Relaxed structures from a DFT study of an adatom of Ni on free-standing monolayer phosphorene

They can include metastable forms and reference structures, such as a clean host or a free molecule. Learned potentials proposed many of the starting structures, and made any amorphous part.

A slab (NiP144, charge +2), relaxed in r2SCAN+rVV10:
145
Lattice="19.7268 0 0 0 27.5215 0 0 0 18" pbc="T T F"
P 1.665 25.669 7.444
P 18.061 25.67 7.443
P 0 27.134 7.414
P 4.952 25.648 7.545
P 14.775 25.647 7.544
P 3.318 27.135 7.518
P 16.408 27.135 7.517
P 0 22.395 7.579
P 8.227 25.642 7.595
P 11.499 25.642 7.595
P 6.594 27.121 7.578
P 9.863 27.118 7.597
P 13.133 27.121 7.577
P 1.639 2.728 7.726
P 4.931 2.748 7.7
P 14.795 2.748 7.698
P 18.088 2.728 7.725
P 8.217 2.75 7.694
P 11.509 2.75 7.693
P 1.67 20.985 7.732
P 18.057 20.985 7.731
P 3.276 22.497 7.698
P 6.576 22.501 7.696
P 9.863 22.497 7.694
P 13.151 22.501 7.695
P 16.451 22.497 7.697
P 0 4.193 7.786
P 3.276 4.198 7.786
P 6.573 4.217 7.763
P 9.863 4.216 7.758
P 13.153 4.217 7.762
P 16.451 4.198 7.785
P 4.929 7.286 7.842
P 8.219 7.289 7.834
P 11.507 7.289 7.834
P 14.798 7.286 7.841
P 0 8.747 7.843
P 3.286 8.751 7.841
P 6.573 8.752 7.835
P 9.863 8.755 7.833
P 13.153 8.752 7.834
P 16.441 8.751 7.84
P 1.645 11.88 7.819
P 4.933 11.879 7.819
P 8.22 11.879 7.816
P 11.506 11.879 7.816
P 14.794 11.879 7.817
P 18.082 11.88 7.818
P 0 13.345 7.817
P 3.289 13.346 7.817
P 6.576 13.347 7.815
P 9.863 13.348 7.813
P 13.15 13.347 7.814
P 16.438 13.346 7.816
P 1.647 16.479 7.818
P 4.935 16.476 7.822
P 8.219 16.48 7.821
P 11.507 16.479 7.82
P 14.792 16.476 7.82
P 18.08 16.479 7.817
P 0 17.938 7.828
P 3.292 17.941 7.83
P 6.575 17.947 7.823
P 9.863 17.946 7.82
P 13.151 17.946 7.822
P 16.434 17.941 7.828
P 4.928 21.04 7.765
P 8.218 21.03 7.752
P 11.509 21.03 7.751
P 14.799 21.041 7.763
P 1.644 7.285 7.851
P 18.083 7.285 7.851
P 1.573 24.884 9.548
P 18.153 24.884 9.547
P 0 0.294 9.561
P 3.308 0.328 9.647
P 16.419 0.329 9.645
P 0 23.368 9.648
P 6.581 0.37 9.692
P 9.864 0.381 9.705
P 13.146 0.371 9.69
P 14.801 1.82 9.749
P 4.934 24.889 9.662
P 8.222 24.865 9.706
P 11.505 24.864 9.706
P 14.793 24.888 9.661
P 1.644 1.76 9.772
P 4.925 1.819 9.751
P 8.218 1.843 9.753
P 11.509 1.844 9.753
P 18.082 1.76 9.772
P 6.566 23.411 9.753
P 9.863 23.395 9.757
P 13.161 23.41 9.752
P 3.268 23.456 9.756
P 16.458 23.455 9.755
P 0 4.964 9.897
P 3.289 4.967 9.899
P 6.577 4.966 9.883
P 9.863 4.968 9.877
P 13.149 4.966 9.881
P 16.437 4.967 9.897
P 1.643 6.434 9.932
P 4.933 6.436 9.923
P 8.221 6.438 9.916
P 11.506 6.438 9.915
P 14.793 6.436 9.922
P 18.083 6.434 9.932
P 0 9.595 9.929
P 3.288 9.595 9.929
P 6.576 9.591 9.925
P 9.864 9.591 9.923
P 13.151 9.591 9.923
P 16.438 9.595 9.928
P 1.644 11.061 9.913
P 4.933 11.06 9.913
P 8.219 11.059 9.911
P 11.507 11.06 9.91
P 14.793 11.061 9.911
P 18.082 11.061 9.912
P 0 14.178 9.906
P 3.289 14.177 9.907
P 6.578 14.175 9.906
P 9.863 14.177 9.904
P 13.149 14.175 9.905
P 16.438 14.177 9.905
P 1.644 15.642 9.91
P 4.934 15.643 9.914
P 8.22 15.646 9.912
P 11.507 15.646 9.912
P 14.793 15.643 9.912
P 18.082 15.642 9.909
P 0 18.79 9.909
P 3.292 18.793 9.911
P 6.578 18.798 9.905
P 9.864 18.798 9.901
P 13.149 18.798 9.903
P 16.434 18.793 9.909
P 1.644 20.255 9.859
P 4.933 20.268 9.877
P 8.22 20.269 9.868
P 11.507 20.269 9.867
P 14.794 20.268 9.875
P 18.082 20.255 9.858
Ni -0.001 25.95 10.586

A slab (NiP144, charge +2, net moment 2 μB), relaxed in r2SCAN+rVV10:
145
Lattice="19.7268 0 0 0 27.5215 0 0 0 18" pbc="T T F"
P 1.666 25.661 7.449
P 18.061 25.66 7.45
P 0 27.127 7.403
P 3.317 27.13 7.531
P 16.411 27.129 7.53
P 0 22.412 7.595
P 4.951 25.641 7.561
P 8.226 25.641 7.608
P 11.501 25.641 7.608
P 14.776 25.64 7.561
P 6.591 27.117 7.588
P 9.864 27.111 7.607
P 13.136 27.117 7.588
P 1.638 2.717 7.699
P 4.929 2.73 7.679
P 8.218 2.74 7.672
P 11.51 2.74 7.672
P 14.798 2.73 7.679
P 18.089 2.717 7.699
P 0 4.185 7.744
P 3.278 4.189 7.744
P 6.57 4.202 7.724
P 9.864 4.203 7.718
P 13.157 4.202 7.723
P 16.449 4.189 7.743
P 1.671 20.995 7.722
P 8.216 21.038 7.741
P 11.511 21.038 7.741
P 18.056 20.994 7.723
P 3.275 22.511 7.7
P 6.575 22.508 7.696
P 9.864 22.499 7.692
P 13.152 22.508 7.697
P 16.452 22.511 7.701
P 1.643 7.297 7.82
P 4.927 7.299 7.809
P 8.217 7.304 7.801
P 11.51 7.304 7.801
P 14.8 7.299 7.808
P 18.084 7.297 7.82
P 0 8.764 7.832
P 3.284 8.768 7.83
P 6.571 8.766 7.826
P 9.864 8.764 7.824
P 13.156 8.766 7.826
P 16.443 8.768 7.83
P 1.644 11.882 7.849
P 18.083 11.882 7.849
P 1.646 16.462 7.832
P 4.933 16.46 7.838
P 8.218 16.47 7.839
P 11.509 16.47 7.839
P 14.794 16.46 7.838
P 18.081 16.462 7.832
P 0 17.925 7.827
P 3.291 17.929 7.825
P 6.572 17.933 7.818
P 9.864 17.93 7.818
P 13.155 17.932 7.819
P 16.436 17.929 7.825
P 4.925 21.048 7.751
P 14.802 21.048 7.752
P 4.931 11.881 7.85
P 8.219 11.885 7.852
P 11.508 11.885 7.852
P 14.796 11.881 7.851
P 0 13.349 7.852
P 6.575 13.349 7.854
P 9.864 13.346 7.855
P 13.153 13.349 7.854
P 3.288 13.351 7.852
P 16.439 13.351 7.852
P 0 0.322 9.536
P 1.578 24.875 9.552
P 18.149 24.875 9.553
P 3.307 0.336 9.656
P 16.42 0.335 9.655
P 6.581 0.38 9.698
P 9.864 0.396 9.709
P 13.146 0.38 9.698
P 4.926 1.831 9.739
P 14.802 1.831 9.739
P 8.217 1.854 9.739
P 11.511 1.854 9.739
P 0.001 23.352 9.664
P 4.94 24.889 9.681
P 8.221 24.856 9.718
P 11.505 24.856 9.718
P 14.788 24.889 9.682
P 1.648 1.78 9.758
P 18.079 1.78 9.758
P 6.574 4.964 9.84
P 9.864 4.968 9.835
P 13.153 4.964 9.839
P 1.644 20.257 9.845
P 18.083 20.257 9.846
P 3.276 23.448 9.764
P 6.567 23.403 9.757
P 9.863 23.39 9.758
P 13.16 23.403 9.757
P 16.452 23.448 9.764
P 0 4.962 9.853
P 3.287 4.961 9.855
P 16.44 4.961 9.854
P 1.643 6.432 9.894
P 4.93 6.433 9.884
P 8.218 6.431 9.875
P 11.509 6.431 9.875
P 14.797 6.433 9.883
P 18.084 6.432 9.894
P 0 9.578 9.929
P 3.287 9.576 9.929
P 6.573 9.574 9.926
P 9.864 9.575 9.923
P 13.154 9.574 9.926
P 16.44 9.576 9.929
P 1.644 11.047 9.936
P 4.931 11.046 9.938
P 8.219 11.039 9.937
P 11.508 11.038 9.937
P 14.796 11.046 9.938
P 18.083 11.047 9.936
P 0 14.182 9.94
P 3.288 14.18 9.941
P 6.576 14.182 9.943
P 9.863 14.189 9.942
P 13.151 14.182 9.943
P 16.439 14.18 9.941
P 1.644 15.65 9.931
P 4.931 15.651 9.936
P 8.218 15.651 9.935
P 11.509 15.651 9.935
P 14.796 15.651 9.936
P 18.083 15.65 9.931
P 0 18.79 9.9
P 3.291 18.792 9.901
P 6.572 18.803 9.893
P 9.863 18.805 9.892
P 13.154 18.803 9.894
P 16.436 18.792 9.901
P 4.928 20.273 9.863
P 8.218 20.269 9.855
P 11.509 20.268 9.856
P 14.799 20.272 9.864
Ni 0 25.972 10.597

A slab (NiP144, charge +2, net moment 2 μB), relaxed in r2SCAN+rVV10:
145
Lattice="19.7268 0 0 0 27.5215 0 0 0 18" pbc="T T F"
P 0 27.124 7.401
P 1.665 25.658 7.451
P 18.061 25.658 7.451
P 3.316 27.126 7.53
P 16.41 27.126 7.531
P 0 22.407 7.606
P 4.951 25.638 7.564
P 8.226 25.638 7.614
P 11.501 25.638 7.614
P 14.776 25.638 7.564
P 6.591 27.114 7.59
P 9.863 27.108 7.609
P 13.135 27.114 7.59
P 1.638 2.718 7.695
P 4.929 2.731 7.675
P 8.217 2.741 7.669
P 11.509 2.74 7.669
P 14.798 2.731 7.675
P 18.089 2.718 7.695
P 0 4.187 7.74
P 3.278 4.19 7.74
P 6.57 4.203 7.721
P 9.863 4.204 7.717
P 13.157 4.203 7.721
P 16.449 4.19 7.74
P 1.672 20.991 7.738
P 18.055 20.991 7.738
P 3.274 22.508 7.712
P 6.574 22.504 7.708
P 9.863 22.495 7.706
P 13.152 22.504 7.708
P 16.453 22.508 7.712
P 1.644 7.302 7.822
P 4.927 7.303 7.813
P 8.217 7.309 7.809
P 11.51 7.309 7.808
P 14.799 7.303 7.813
P 18.083 7.302 7.822
P 0 8.768 7.838
P 3.285 8.772 7.838
P 6.571 8.771 7.838
P 9.863 8.769 7.838
P 13.156 8.771 7.838
P 16.442 8.772 7.838
P 3.292 17.927 7.849
P 6.572 17.93 7.844
P 9.863 17.928 7.846
P 13.155 17.93 7.844
P 16.435 17.927 7.849
P 4.925 21.044 7.768
P 8.216 21.035 7.759
P 11.511 21.035 7.759
P 14.802 21.044 7.768
P 1.645 11.885 7.867
P 4.932 11.884 7.872
P 8.219 11.888 7.877
P 11.508 11.888 7.877
P 14.795 11.884 7.872
P 18.082 11.885 7.867
P 9.863 13.349 7.884
P 0 13.352 7.874
P 3.289 13.353 7.876
P 6.575 13.351 7.881
P 13.152 13.351 7.881
P 16.438 13.353 7.876
P 1.646 16.461 7.857
P 4.933 16.458 7.864
P 8.218 16.468 7.869
P 11.509 16.468 7.869
P 14.794 16.458 7.865
P 18.08 16.461 7.857
P 0 17.924 7.85
P 0 0.325 9.532
P 1.576 24.877 9.557
P 18.15 24.877 9.556
P 3.307 0.337 9.655
P 16.42 0.337 9.655
P 6.581 0.382 9.698
P 9.863 0.398 9.709
P 13.146 0.382 9.698
P 4.925 1.833 9.735
P 14.802 1.833 9.735
P 8.216 1.855 9.737
P 11.51 1.855 9.737
P 0 23.354 9.671
P 4.939 24.89 9.686
P 8.221 24.857 9.725
P 11.506 24.857 9.725
P 14.788 24.89 9.686
P 1.648 1.782 9.753
P 18.079 1.782 9.754
P 0 4.961 9.849
P 6.573 4.962 9.839
P 9.863 4.966 9.835
P 13.154 4.962 9.839
P 6.566 23.404 9.766
P 9.863 23.392 9.769
P 13.161 23.404 9.766
P 3.274 23.451 9.772
P 16.453 23.451 9.772
P 3.286 4.96 9.852
P 16.441 4.96 9.852
P 1.643 6.431 9.894
P 4.93 6.431 9.885
P 8.218 6.428 9.879
P 11.509 6.428 9.879
P 14.797 6.431 9.885
P 18.084 6.431 9.893
P 0 9.574 9.938
P 3.286 9.572 9.94
P 6.572 9.57 9.941
P 9.863 9.571 9.94
P 13.155 9.57 9.941
P 16.441 9.572 9.94
P 0 18.792 9.922
P 3.291 18.794 9.923
P 6.572 18.806 9.917
P 9.863 18.808 9.917
P 13.155 18.806 9.917
P 16.436 18.795 9.923
P 1.643 20.259 9.863
P 4.927 20.275 9.882
P 8.217 20.271 9.875
P 11.51 20.272 9.875
P 14.8 20.276 9.882
P 18.084 20.259 9.863
P 1.643 11.044 9.951
P 4.93 11.042 9.957
P 8.218 11.035 9.96
P 11.509 11.035 9.959
P 14.797 11.042 9.957
P 18.083 11.044 9.951
P 0 14.181 9.963
P 3.287 14.18 9.966
P 6.575 14.182 9.972
P 9.863 14.189 9.973
P 13.152 14.182 9.972
P 16.44 14.18 9.966
P 1.643 15.65 9.955
P 4.93 15.651 9.963
P 8.217 15.651 9.965
P 11.51 15.651 9.966
P 14.796 15.651 9.963
P 18.083 15.65 9.955
Ni 0 25.978 10.599

A slab (NiP144), relaxed in r2SCAN+rVV10:
145
Lattice="19.7268 0 0 0 27.5215 0 0 0 18" pbc="T T F"
P 0 27.131 7.425
P 0 22.407 7.456
P 1.647 25.651 7.489
P 18.079 25.651 7.489
P 1.647 2.702 7.627
P 4.93 2.713 7.609
P 8.22 2.713 7.614
P 11.508 2.713 7.615
P 14.797 2.712 7.612
P 18.08 2.701 7.628
P 0 4.166 7.632
P 3.286 4.18 7.626
P 6.575 4.182 7.627
P 9.864 4.183 7.627
P 13.153 4.182 7.629
P 16.441 4.18 7.628
P 4.932 7.292 7.65
P 1.65 16.455 7.646
P 18.077 16.455 7.645
P 0 17.92 7.628
P 3.296 17.924 7.643
P 16.431 17.924 7.641
P 1.689 20.992 7.574
P 18.038 20.991 7.573
P 4.928 21.071 7.644
P 8.218 21.059 7.648
P 11.508 21.06 7.647
P 14.799 21.071 7.641
P 3.274 22.532 7.627
P 6.577 22.532 7.64
P 9.863 22.527 7.639
P 13.149 22.533 7.638
P 16.453 22.531 7.625
P 4.94 25.641 7.571
P 8.223 25.639 7.605
P 11.505 25.639 7.606
P 14.787 25.641 7.571
P 3.296 27.112 7.559
P 6.584 27.113 7.586
P 9.864 27.11 7.603
P 13.143 27.113 7.586
P 16.431 27.113 7.559
P 1.644 7.29 7.652
P 8.219 7.292 7.65
P 11.508 7.292 7.651
P 14.795 7.291 7.65
P 18.083 7.29 7.652
P 0 8.76 7.654
P 3.288 8.76 7.654
P 6.576 8.762 7.656
P 9.864 8.761 7.657
P 13.151 8.762 7.656
P 16.439 8.76 7.654
P 1.645 11.876 7.659
P 4.934 11.877 7.662
P 8.221 11.877 7.665
P 11.506 11.877 7.665
P 14.793 11.877 7.661
P 18.082 11.876 7.659
P 0 13.345 7.656
P 3.29 13.346 7.659
P 6.578 13.347 7.665
P 9.863 13.348 7.666
P 13.149 13.346 7.665
P 16.437 13.346 7.658
P 4.94 16.458 7.658
P 8.221 16.47 7.665
P 11.506 16.469 7.665
P 14.787 16.457 7.657
P 6.575 17.937 7.657
P 9.863 17.939 7.663
P 13.151 17.936 7.655
P 0 23.245 9.532
P 0.001 0.341 9.564
P 1.508 24.828 9.589
P 18.219 24.827 9.589
P 3.291 0.373 9.663
P 6.575 0.403 9.68
P 9.863 0.409 9.693
P 13.152 0.403 9.68
P 16.436 0.372 9.664
P 1.639 1.83 9.697
P 18.088 1.829 9.698
P 4.921 1.859 9.687
P 8.216 1.876 9.696
P 11.511 1.875 9.697
P 14.806 1.858 9.69
P 0 4.982 9.722
P 3.288 4.984 9.721
P 6.575 4.986 9.724
P 9.864 4.988 9.724
P 13.153 4.986 9.725
P 16.439 4.985 9.722
P 1.643 6.453 9.735
P 4.931 6.456 9.734
P 8.219 6.457 9.735
P 11.508 6.457 9.735
P 14.796 6.457 9.735
P 18.084 6.454 9.736
P 0 9.581 9.744
P 3.287 9.58 9.745
P 6.575 9.58 9.747
P 9.864 9.578 9.749
P 13.152 9.58 9.747
P 16.44 9.58 9.745
P 4.931 11.05 9.75
P 14.796 11.05 9.749
P 1.644 11.051 9.747
P 18.083 11.051 9.747
P 0 14.173 9.743
P 3.287 14.173 9.747
P 16.44 14.173 9.746
P 1.643 15.644 9.74
P 4.933 15.641 9.749
P 14.794 15.641 9.748
P 18.084 15.644 9.739
P 0 18.761 9.709
P 3.286 18.764 9.726
P 6.571 18.775 9.741
P 9.864 18.774 9.748
P 13.156 18.775 9.739
P 16.44 18.764 9.724
P 1.641 20.232 9.688
P 4.924 20.242 9.731
P 8.217 20.243 9.74
P 11.51 20.243 9.739
P 14.803 20.242 9.729
P 18.085 20.232 9.686
P 3.254 23.416 9.707
P 6.562 23.377 9.718
P 9.863 23.368 9.72
P 13.165 23.376 9.717
P 16.473 23.415 9.706
P 8.216 24.838 9.704
P 11.511 24.838 9.704
P 4.921 24.854 9.672
P 14.806 24.853 9.672
P 8.22 11.049 9.752
P 11.507 11.049 9.752
P 6.577 14.171 9.754
P 9.864 14.175 9.755
P 13.15 14.171 9.754
P 8.219 15.644 9.754
P 11.508 15.644 9.754
Ni 0 26.027 10.575

A slab (NiP144), relaxed in r2SCAN+rVV10:
145
Lattice="19.7268 0 0 0 27.5215 0 0 0 18" pbc="T T F"
P 0 22.409 7.548
P 0 13.333 7.636
P 3.29 13.334 7.637
P 6.578 13.335 7.641
P 9.864 13.337 7.641
P 13.149 13.335 7.641
P 16.438 13.334 7.637
P 1.651 16.454 7.616
P 4.942 16.456 7.629
P 8.224 16.466 7.635
P 11.503 16.466 7.635
P 14.785 16.456 7.629
P 18.076 16.454 7.616
P 0 17.919 7.621
P 3.298 17.923 7.632
P 6.58 17.935 7.643
P 9.864 17.94 7.647
P 13.148 17.935 7.642
P 16.43 17.923 7.632
P 1.695 20.992 7.617
P 18.032 20.992 7.617
P 1.694 25.633 7.587
P 18.033 25.633 7.587
P 4.938 7.28 7.745
P 14.79 7.28 7.745
P 0 8.746 7.717
P 3.29 8.746 7.716
P 6.582 8.749 7.714
P 9.864 8.741 7.72
P 13.146 8.749 7.714
P 16.437 8.746 7.716
P 1.645 11.863 7.652
P 4.934 11.864 7.655
P 8.222 11.864 7.658
P 11.505 11.864 7.658
P 14.793 11.864 7.655
P 18.082 11.863 7.652
P 4.95 21.068 7.684
P 8.222 21.083 7.703
P 11.504 21.082 7.703
P 14.778 21.067 7.683
P 3.293 22.519 7.724
P 16.434 22.518 7.723
P 6.579 22.552 7.73
P 9.863 22.552 7.741
P 13.148 22.551 7.729
P 4.923 2.698 7.845
P 14.804 2.698 7.845
P 0 4.202 7.828
P 3.292 4.182 7.819
P 6.573 4.159 7.83
P 9.864 4.158 7.829
P 13.155 4.159 7.829
P 16.435 4.182 7.819
P 1.645 7.278 7.752
P 8.22 7.273 7.752
P 11.508 7.273 7.752
P 18.082 7.278 7.752
P 4.91 25.702 7.807
P 8.219 25.662 7.809
P 11.508 25.661 7.809
P 14.817 25.702 7.806
P 6.579 27.137 7.839
P 9.864 27.13 7.836
P 13.148 27.137 7.838
P 3.262 27.166 7.826
P 16.465 27.166 7.826
P 1.63 2.722 7.858
P 8.217 2.692 7.853
P 11.51 2.692 7.853
P 18.098 2.722 7.858
P 0 26.997 8.035
P 0 23.205 9.618
P 1.584 24.725 9.624
P 18.143 24.725 9.624
P 0 14.171 9.718
P 3.288 14.171 9.72
P 6.578 14.168 9.726
P 9.864 14.171 9.726
P 13.149 14.168 9.726
P 16.439 14.171 9.72
P 1.644 15.639 9.707
P 4.934 15.636 9.718
P 8.22 15.639 9.723
P 11.507 15.639 9.723
P 14.793 15.636 9.718
P 18.083 15.639 9.707
P 0 18.722 9.714
P 3.292 18.729 9.727
P 6.579 18.733 9.742
P 9.864 18.742 9.746
P 13.148 18.734 9.742
P 16.435 18.729 9.727
P 1.642 20.192 9.71
P 18.085 20.192 9.71
P 0 9.612 9.789
P 3.289 9.611 9.788
P 6.577 9.61 9.787
P 9.864 9.608 9.791
P 13.15 9.61 9.787
P 16.438 9.611 9.788
P 1.645 11.079 9.757
P 4.933 11.078 9.759
P 8.222 11.077 9.761
P 11.506 11.077 9.761
P 14.794 11.078 9.759
P 18.082 11.079 9.757
P 4.935 20.201 9.755
P 8.218 20.208 9.772
P 11.51 20.208 9.771
P 14.792 20.201 9.755
P 3.288 23.298 9.839
P 6.565 23.333 9.837
P 9.864 23.326 9.849
P 13.162 23.332 9.836
P 16.439 23.297 9.839
P 6.571 0.405 9.934
P 9.864 0.409 9.936
P 13.156 0.404 9.934
P 4.918 1.864 9.935
P 8.216 1.88 9.946
P 11.511 1.88 9.947
P 14.809 1.864 9.935
P 3.295 5.046 9.894
P 6.572 5.031 9.898
P 9.864 5.028 9.897
P 13.155 5.031 9.898
P 16.432 5.046 9.894
P 0 5.054 9.906
P 1.651 6.516 9.866
P 4.937 6.512 9.853
P 8.219 6.497 9.861
P 11.508 6.497 9.86
P 14.79 6.512 9.853
P 18.076 6.516 9.866
P 4.913 24.795 9.864
P 8.216 24.797 9.879
P 11.511 24.797 9.879
P 14.814 24.795 9.864
P 3.225 0.437 9.954
P 16.502 0.437 9.954
P 1.721 2.061 10.003
P 18.007 2.061 10.003
Ni 0.001 26.276 10.123
P 0.001 0.783 10.452

A slab (NiP144), relaxed in HSE06:
145
Lattice="19.7035 0 0 0 27.4992 0 0 0 18" pbc="T T F"
P 0 22.385 7.442
P 0 27.107 7.424
P 1.645 25.63 7.484
P 18.058 25.631 7.484
P 3.292 27.092 7.547
P 16.412 27.093 7.548
P 1.644 2.706 7.618
P 4.924 2.716 7.604
P 8.21 2.716 7.608
P 11.494 2.716 7.608
P 14.779 2.716 7.605
P 18.059 2.705 7.618
P 0 4.17 7.632
P 3.281 4.183 7.628
P 6.567 4.185 7.628
P 9.852 4.186 7.627
P 13.137 4.185 7.628
P 16.423 4.182 7.628
P 0 17.903 7.639
P 1.688 20.971 7.572
P 8.209 21.04 7.643
P 11.495 21.04 7.643
P 18.016 20.971 7.571
P 4.922 21.052 7.64
P 14.782 21.051 7.639
P 3.27 22.511 7.619
P 6.569 22.512 7.63
P 9.852 22.507 7.629
P 13.135 22.512 7.629
P 16.434 22.51 7.618
P 4.933 25.621 7.557
P 8.212 25.619 7.592
P 11.491 25.619 7.592
P 14.77 25.622 7.556
P 6.576 27.093 7.574
P 9.852 27.089 7.589
P 13.128 27.093 7.574
P 1.641 7.288 7.666
P 4.926 7.289 7.664
P 8.209 7.29 7.663
P 11.494 7.29 7.663
P 14.778 7.289 7.664
P 18.062 7.288 7.666
P 0 8.757 7.674
P 3.283 8.757 7.674
P 6.567 8.758 7.673
P 9.852 8.758 7.674
P 13.136 8.758 7.673
P 16.42 8.757 7.673
P 1.643 11.866 7.682
P 4.927 11.867 7.683
P 8.211 11.867 7.684
P 11.493 11.867 7.684
P 14.776 11.867 7.683
P 18.061 11.866 7.682
P 0 13.334 7.678
P 3.285 13.335 7.68
P 6.569 13.336 7.684
P 9.852 13.337 7.684
P 13.134 13.336 7.684
P 16.419 13.335 7.68
P 1.648 16.439 7.659
P 4.933 16.442 7.669
P 14.77 16.442 7.669
P 18.056 16.439 7.659
P 8.211 16.453 7.675
P 11.492 16.453 7.675
P 3.291 17.908 7.65
P 6.568 17.919 7.662
P 9.852 17.922 7.668
P 13.136 17.919 7.662
P 16.413 17.907 7.65
P 0 0.34 9.545
P 0 23.227 9.5
P 3.288 0.373 9.639
P 16.416 0.374 9.64
P 1.508 24.808 9.568
P 4.914 24.837 9.646
P 14.79 24.837 9.645
P 18.196 24.807 9.568
P 6.567 0.401 9.657
P 9.852 0.407 9.668
P 13.137 0.401 9.656
P 1.636 1.827 9.672
P 18.067 1.827 9.673
P 4.916 1.858 9.667
P 8.207 1.872 9.675
P 11.497 1.872 9.675
P 14.788 1.858 9.667
P 0 4.975 9.716
P 3.284 4.977 9.716
P 6.567 4.979 9.717
P 9.852 4.98 9.715
P 13.137 4.979 9.716
P 16.42 4.977 9.715
P 1.641 6.445 9.734
P 4.925 6.448 9.734
P 8.209 6.448 9.733
P 11.495 6.448 9.732
P 14.778 6.448 9.733
P 18.063 6.445 9.734
P 1.642 15.635 9.743
P 18.062 15.635 9.743
P 0 18.75 9.704
P 3.283 18.754 9.718
P 6.564 18.763 9.731
P 9.852 18.763 9.738
P 13.14 18.763 9.731
P 16.421 18.754 9.718
P 1.639 20.22 9.676
P 4.919 20.23 9.718
P 8.207 20.231 9.724
P 11.496 20.231 9.724
P 14.784 20.23 9.717
P 18.065 20.22 9.676
P 3.247 23.399 9.684
P 6.553 23.36 9.694
P 9.852 23.352 9.696
P 13.151 23.36 9.693
P 16.457 23.399 9.683
P 8.206 24.821 9.679
P 11.498 24.821 9.679
P 0 9.572 9.753
P 3.284 9.572 9.754
P 6.568 9.571 9.754
P 9.852 9.57 9.755
P 13.136 9.571 9.754
P 16.42 9.572 9.753
P 1.642 11.042 9.758
P 4.926 11.041 9.759
P 8.21 11.04 9.76
P 11.493 11.04 9.76
P 14.778 11.041 9.759
P 18.061 11.042 9.758
P 0 14.165 9.752
P 3.284 14.165 9.754
P 6.569 14.163 9.759
P 9.852 14.166 9.758
P 13.134 14.163 9.759
P 16.42 14.165 9.754
P 4.928 15.633 9.751
P 8.209 15.635 9.754
P 11.494 15.635 9.754
P 14.776 15.633 9.751
Ni 0.001 26.011 10.576

A slab (NiP144, charge -1, net moment 1 μB), relaxed in r2SCAN+rVV10:
145
Lattice="19.7268 0 0 0 27.5215 0 0 0 18" pbc="T T F"
P 0 22.404 7.443
P 1.713 25.626 7.384
P 18.014 25.626 7.385
P 1.692 20.984 7.54
P 18.035 20.984 7.541
P 1.649 16.439 7.641
P 18.078 16.438 7.641
P 0 17.904 7.613
P 3.295 17.908 7.624
P 6.58 17.911 7.632
P 9.864 17.914 7.633
P 13.148 17.911 7.632
P 16.432 17.908 7.624
P 4.948 21.036 7.595
P 14.779 21.037 7.596
P 8.22 21.058 7.616
P 11.507 21.058 7.617
P 3.299 22.504 7.615
P 6.575 22.526 7.612
P 9.864 22.527 7.623
P 13.152 22.526 7.612
P 16.428 22.504 7.616
P 1.643 11.859 7.728
P 4.931 11.862 7.729
P 8.221 11.863 7.731
P 11.506 11.863 7.731
P 14.796 11.862 7.73
P 18.084 11.859 7.728
P 0 13.328 7.705
P 3.286 13.329 7.706
P 6.576 13.331 7.707
P 9.864 13.333 7.708
P 13.151 13.331 7.707
P 16.441 13.329 7.706
P 4.938 16.438 7.651
P 8.223 16.441 7.655
P 11.504 16.441 7.655
P 14.789 16.438 7.652
P 4.901 25.724 7.669
P 8.218 25.675 7.67
P 11.51 25.675 7.671
P 14.826 25.725 7.67
P 6.578 27.15 7.723
P 9.864 27.143 7.715
P 3.247 27.185 7.696
P 13.149 27.15 7.724
P 16.481 27.184 7.698
P 4.916 2.721 7.805
P 8.214 2.722 7.798
P 11.513 2.721 7.799
P 14.811 2.721 7.806
P 0 4.223 7.841
P 3.277 4.194 7.825
P 6.565 4.184 7.813
P 9.864 4.185 7.808
P 13.162 4.184 7.814
P 16.45 4.194 7.825
P 1.643 7.285 7.804
P 4.935 7.297 7.783
P 8.218 7.294 7.787
P 11.509 7.294 7.788
P 14.792 7.297 7.784
P 18.084 7.285 7.804
P 0 8.753 7.79
P 3.284 8.757 7.782
P 6.578 8.768 7.773
P 9.864 8.76 7.777
P 13.149 8.768 7.773
P 16.443 8.757 7.782
P 0 26.954 7.841
P 1.613 2.731 7.865
P 18.114 2.731 7.866
P 0 23.287 9.478
P 1.562 24.822 9.454
P 18.165 24.821 9.454
P 1.644 15.659 9.748
P 18.084 15.659 9.748
P 0 18.761 9.685
P 3.289 18.764 9.699
P 6.576 18.759 9.711
P 9.864 18.765 9.711
P 13.151 18.759 9.711
P 16.438 18.764 9.699
P 1.641 20.231 9.651
P 4.936 20.231 9.689
P 8.217 20.23 9.704
P 11.51 20.23 9.704
P 14.792 20.231 9.689
P 18.086 20.231 9.651
P 3.266 23.33 9.703
P 6.554 23.348 9.702
P 9.863 23.334 9.715
P 13.173 23.348 9.703
P 16.461 23.33 9.703
P 4.902 24.805 9.719
P 8.213 24.799 9.734
P 11.514 24.799 9.734
P 14.825 24.805 9.72
P 6.57 0.383 9.829
P 9.863 0.393 9.825
P 13.158 0.384 9.83
P 1.645 11.076 9.835
P 4.931 11.077 9.833
P 8.22 11.077 9.834
P 11.507 11.077 9.834
P 14.796 11.077 9.834
P 18.082 11.076 9.836
P 0 14.19 9.78
P 3.286 14.189 9.781
P 6.576 14.185 9.783
P 9.863 14.185 9.784
P 13.151 14.185 9.783
P 16.441 14.189 9.781
P 4.933 15.655 9.755
P 8.22 15.654 9.758
P 11.507 15.654 9.758
P 14.794 15.655 9.756
P 3.196 0.42 9.854
P 16.532 0.42 9.855
P 4.91 1.828 9.867
P 14.818 1.828 9.868
P 8.213 1.859 9.869
P 11.514 1.859 9.87
P 0 5.038 9.94
P 3.298 5.023 9.917
P 6.571 5.017 9.897
P 9.863 5.015 9.892
P 13.156 5.017 9.897
P 16.429 5.023 9.917
P 1.656 6.498 9.913
P 4.934 6.496 9.879
P 8.218 6.483 9.882
P 11.508 6.483 9.882
P 14.793 6.496 9.88
P 18.071 6.498 9.913
P 0 9.608 9.871
P 3.289 9.607 9.862
P 6.576 9.608 9.854
P 9.863 9.607 9.856
P 13.151 9.608 9.855
P 16.439 9.607 9.863
P 1.737 2.088 10.018
P 17.991 2.088 10.02
Ni 0 26.395 9.985
P 0.001 0.894 10.616
